Relaxed structures: Tl2PdFBr3

In Tl2PdFBr3, one Br atom in 12 (site 1 of 2) was replaced by S or I. All runs used one cell of 28 atoms, in which the atoms and the lattice relaxed.

Tl2PdFBr3 (Amm2), relaxed in r2SCAN+rVV10:
{"group": "Amm2", "cell": {"a": 4.049, "b": 8.914, "c": 10.903}, "sites": [["Br", "2b", 0.5, 0, 0.4609], ["Br", "4e", 0.5, 0.2251, 0.7394], ["F", "2b", 0.5, 0, 0.0547], ["Pd", "2b", 0.5, 0, 0.2416], ["Tl", "4d", 0, 0.2063, 0.9947]]}

Tl2PdFBr3 (Amm2), relaxed in rVV10:
{"group": "Amm2", "cell": {"a": 4.113, "b": 8.965, "c": 11.001}, "sites": [["Br", "2b", 0.5, 0, 0.4632], ["Br", "4e", 0.5, 0.2213, 0.7404], ["F", "2b", 0.5, 0, 0.0529], ["Pd", "2b", 0.5, 0, 0.2421], ["Tl", "4d", 0, 0.2064, 0.9932]]}

S substituting for Br (site 1 of 2) in Tl2PdFBr3 (Amm2), 1 in 12, spin-polarized, relaxed in r2SCAN+rVV10:
{"group": "Imm2", "cell": {"a": 8.723, "b": 16.069, "c": 10.962}, "sites": [["Br", "2a", 0, 0, 0.4616], ["Br", "4c", 0.2181, 0, 0.7412], ["Br", "4c", 0.2189, 0.5, 0.7415], ["Br", "4d", 0, 0.249, 0.4579], ["Br", "8e", 0.2194, 0.2509, 0.7386], ["F", "2a", 0, 0, 0.0575], ["F", "2b", 0, 0.5, 0.0607], ["F", "4d", 0, 0.2445, 0.0546], ["Pd", "2a", 0, 0, 0.2437], ["Pd", "2b", 0, 0.5, 0.2506], ["Pd", "4d", 0, 0.2474, 0.2401], ["S", "2b", 0, 0.5, 0.4505], ["Tl", "8e", 0.2032, 0.3738, 0.9951], ["Tl", "8e", 0.2163, 0.1194, 0.9929]]}

S substituting for Br (site 1 of 2) in Tl2PdFBr3 (Amm2), 1 in 12, spin-polarized, relaxed in rVV10:
{"group": "Imm2", "cell": {"a": 8.768, "b": 16.324, "c": 11.067}, "sites": [["Br", "2a", 0, 0, 0.4633], ["Br", "4c", 0.214, 0, 0.7414], ["Br", "4c", 0.2148, 0.5, 0.742], ["Br", "4d", 0, 0.2488, 0.4604], ["Br", "8e", 0.2155, 0.251, 0.7398], ["F", "2a", 0, 0, 0.0555], ["F", "2b", 0, 0.5, 0.0588], ["F", "4d", 0, 0.2445, 0.0534], ["Pd", "2a", 0, 0, 0.2438], ["Pd", "2b", 0, 0.5, 0.2513], ["Pd", "4d", 0, 0.2473, 0.2409], ["S", "2b", 0, 0.5, 0.4524], ["Tl", "8e", 0.2034, 0.3741, 0.9939], ["Tl", "8e", 0.2168, 0.1197, 0.9914]]}

I substituting for Br (site 1 of 2) in Tl2PdFBr3 (Amm2), 1 in 12, relaxed in r2SCAN+rVV10:
{"group": "Imm2", "cell": {"a": 9.035, "b": 16.208, "c": 10.931}, "sites": [["Br", "2a", 0, 0, 0.4614], ["Br", "4c", 0.2283, 0, 0.7361], ["Br", "4c", 0.2294, 0.5, 0.741], ["Br", "4d", 0, 0.2493, 0.4619], ["Br", "8e", 0.2288, 0.2496, 0.7396], ["F", "2a", 0, 0, 0.0559], ["F", "2b", 0, 0.5, 0.0464], ["F", "4d", 0, 0.2537, 0.0565], ["I", "2b", 0, 0.5, 0.467], ["Pd", "2a", 0, 0, 0.2427], ["Pd", "2b", 0, 0.5, 0.2355], ["Pd", "4d", 0, 0.2514, 0.243], ["Tl", "8e", 0.2, 0.1279, 0.9954], ["Tl", "8e", 0.207, 0.376, 0.994]]}

I substituting for Br (site 1 of 2) in Tl2PdFBr3 (Amm2), 1 in 12, relaxed in rVV10:
{"group": "Imm2", "cell": {"a": 9.085, "b": 16.458, "c": 11.031}, "sites": [["Br", "2a", 0, 0, 0.464], ["Br", "4c", 0.2245, 0, 0.7374], ["Br", "4c", 0.2257, 0.5, 0.7425], ["Br", "4d", 0, 0.2496, 0.4639], ["Br", "8e", 0.225, 0.2498, 0.7403], ["F", "2a", 0, 0, 0.0542], ["F", "2b", 0, 0.5, 0.0447], ["F", "4d", 0, 0.2534, 0.0544], ["I", "2b", 0, 0.5, 0.4697], ["Pd", "2a", 0, 0, 0.2434], ["Pd", "2b", 0, 0.5, 0.2363], ["Pd", "4d", 0, 0.2512, 0.2432], ["Tl", "8e", 0.1996, 0.1279, 0.9934], ["Tl", "8e", 0.207, 0.376, 0.9929]]}
